Relaxed surfaces of CaAlSi (Pnma)

Miller indices refer to the conventional cell with roughly a = 7.3 Å, b = 4.2 Å, c = 7.9 Å. A slab's termination, or an adsorbate's site, needn't be the most stable one. Unless it was free, the lattice is the bulk crystal's, which may come from another functional.

A (001) slab (8 Al, 8 Ca and 8 Si atoms), relaxed in r2SCAN:
24
Lattice="4.1528 0 0 0 7.0277 0 0 0 30.9164" pbc="T T F"
Ca 3.115 6.994 7.61
Si 1.038 2.107 8.259
Al 1.038 4.654 8.483
Al 3.115 2.653 9.496
Si 3.115 5.107 10.112
Ca 1.038 0.156 10.593
Ca 1.038 3.542 11.738
Si 3.115 1.451 12.525
Al 3.115 5.899 12.715
Al 1.038 0.901 13.858
Si 1.038 5.393 14.148
Ca 3.115 3.308 14.902
Ca 3.115 6.822 16.014
Si 1.038 1.879 16.768
Al 1.038 4.415 17.058
Al 3.115 2.386 18.201
Si 3.115 4.965 18.392
Ca 1.038 0.028 19.178
Ca 1.038 3.67 20.324
Si 3.115 1.593 20.805
Al 3.115 6.167 21.421
Al 1.038 1.14 22.433
Si 1.038 5.621 22.658
Ca 3.115 3.48 23.306

A (101) slab (8 Al, 8 Ca and 8 Si atoms), relaxed in r2SCAN:
24
Lattice="4.1528 0 0 0 11.067 0 0 0 24.1258" pbc="T T F"
Ca 1.038 8.748 7.533
Ca 3.115 2.981 7.556
Si 1.038 0.67 7.724
Al 3.115 6.445 7.99
Si 1.038 5.034 8.514
Al 3.115 0.007 8.986
Al 1.038 2.07 9.867
Si 3.115 8.362 9.896
Al 1.038 6.909 10.256
Ca 3.115 4.437 10.897
Si 3.115 1.394 11.177
Ca 1.038 10.111 11.237
Si 1.038 5.21 12.948
Ca 3.115 7.56 12.889
Ca 1.038 2.167 13.229
Al 3.115 10.762 13.869
Si 1.038 9.309 14.23
Al 3.115 4.534 14.259
Al 1.038 6.597 15.14
Si 3.115 1.57 15.612
Al 1.038 0.16 16.136
Si 3.115 5.935 16.402
Ca 1.038 3.623 16.57
Ca 3.115 8.924 16.593
